Relaxed crystal structures

Sr2InN (Cmcm), relaxed in rev-vdW-DF2:
{"group": "Cmcm", "cell": {"a": 3.685, "b": 21.086, "c": 5.296}, "sites": [["Sr", "4c", 0, 0.2165, 0.25], ["Sr", "4c", 0, 0.3836, 0.25], ["In", "4c", 0, 0.0371, 0.25], ["N", "4c", 0, 0.8018, 0.25]]}

Sr2SnN (Cmcm), relaxed in rev-vdW-DF2:
{"group": "Cmcm", "cell": {"a": 3.709, "b": 20.826, "c": 5.252}, "sites": [["Sr", "4c", 0, 0.2162, 0.25], ["Sr", "4c", 0, 0.3853, 0.25], ["Sn", "4c", 0, 0.0403, 0.25], ["N", "4c", 0, 0.8027, 0.25]]}

Sr2PtN (Cmcm), relaxed in rev-vdW-DF2:
{"group": "Cmcm", "cell": {"a": 3.966, "b": 18.311, "c": 5.011}, "sites": [["Sr", "4c", 0, 0.2087, 0.25], ["Sr", "4c", 0, 0.403, 0.25], ["Pt", "4c", 0, 0.0234, 0.25], ["N", "4c", 0, 0.8046, 0.25]]}

Sr2AuN (Cmcm), relaxed in rev-vdW-DF2:
{"group": "Cmcm", "cell": {"a": 3.731, "b": 19.005, "c": 5.242}, "sites": [["Sr", "4c", 0, 0.2141, 0.25], ["Sr", "4c", 0, 0.4006, 0.25], ["Au", "4c", 0, 0.0415, 0.25], ["N", "4c", 0, 0.8079, 0.25]]}

Sr2PbN (Cmcm), relaxed in rev-vdW-DF2:
{"group": "Cmcm", "cell": {"a": 3.735, "b": 20.99, "c": 5.332}, "sites": [["Sr", "4c", 0, 0.2171, 0.25], ["Sr", "4c", 0, 0.3838, 0.25], ["Pb", "4c", 0, 0.0426, 0.25], ["N", "4c", 0, 0.8021, 0.25]]}

Sr2OsN3 (Immm), relaxed in rev-vdW-DF2:
{"group": "Immm", "cell": {"a": 3.863, "b": 3.889, "c": 12.799}, "sites": [["Sr", "4i", 0, 0, 0.354], ["Os", "2a", 0, 0, 0], ["N", "4i", 0, 0, 0.1483], ["N", "2d", 0, 0.5, 0]]}

Sr2OsN3 (Imm2), relaxed in rev-vdW-DF2:
{"group": "Imm2", "cell": {"a": 3.877, "b": 12.719, "c": 3.921}, "sites": [["Sr", "4d", 0, 0.3534, 0], ["Os", "2a", 0, 0, 0.0255], ["N", "2a", 0, 0, 0.4996], ["N", "4d", 0, 0.1477, 0.9711]]}

Sr2IrN3 (Immm), relaxed in rev-vdW-DF2:
{"group": "Immm", "cell": {"a": 3.804, "b": 3.847, "c": 12.975}, "sites": [["Sr", "4i", 0, 0, 0.3509], ["Ir", "2a", 0, 0, 0], ["N", "4i", 0, 0, 0.1502], ["N", "2d", 0, 0.5, 0]]}

SrIrN (P4/mmm), relaxed in r2SCAN+rVV10:
{"group": "P4/mmm", "cell": {"a": 3.882, "c": 3.722}, "sites": [["Sr", "1c", 0.5, 0.5, 0], ["N", "1a", 0, 0, 0], ["Ir", "1b", 0, 0, 0.5]]}
